Relaxed surfaces of CsHf2BiS6 (Pnma)

Miller indices refer to the conventional cell with roughly a = 17.4 Å, b = 3.7 Å, c = 16.4 Å. A slab's termination, or an adsorbate's site, needn't be the most stable one. Unless it was free, the lattice is the bulk crystal's, which may come from another functional.

A (101) slab (4 Bi, 4 Cs, 8 Hf and 24 S atoms), relaxed in r2SCAN+rVV10 with the first 24 atoms held:
40
Lattice="3.7515 0 0 0 23.6071 0 0 0 31.373" pbc="T T F"
Cs 0.938 2.61 12.44
S 2.814 14.072 13.311
Bi 2.814 16.692 13.55
S 0.938 22.783 13.626
S 0.938 11.176 13.849
Hf 2.814 21.21 14.18
S 2.814 8.077 14.399
S 0.938 19.493 14.741
S 0.938 5.078 14.853
Hf 0.938 13.624 15.036
Hf 2.814 10.431 15.341
S 2.814 1.932 15.503
S 0.938 15.806 15.87
Hf 0.938 7.307 16.032
Hf 2.814 4.114 16.337
S 2.814 12.66 16.52
S 2.814 21.852 16.632
S 0.938 9.661 16.974
Hf 0.938 20.136 17.193
S 2.814 6.562 17.524
S 2.814 18.562 17.747
Bi 0.938 1.046 17.823
S 0.938 3.666 18.062
Cs 2.814 15.128 18.933
S 0.938 1.91 8.125
Bi 2.814 0.157 8.193
S 0.938 21.239 8.813
Cs 2.814 18.274 9.265
S 2.814 0.072 10.801
Hf 0.938 21.896 11.065
S 0.938 16.981 11.738
S 2.814 20.333 11.829
S 0.938 21.012 19.544
S 2.814 0.757 19.635
Hf 2.814 19.45 20.308
S 0.938 17.666 20.572
Cs 0.938 23.072 22.108
S 2.814 20.106 22.56
S 2.814 15.828 23.248
Bi 0.938 17.581 23.18
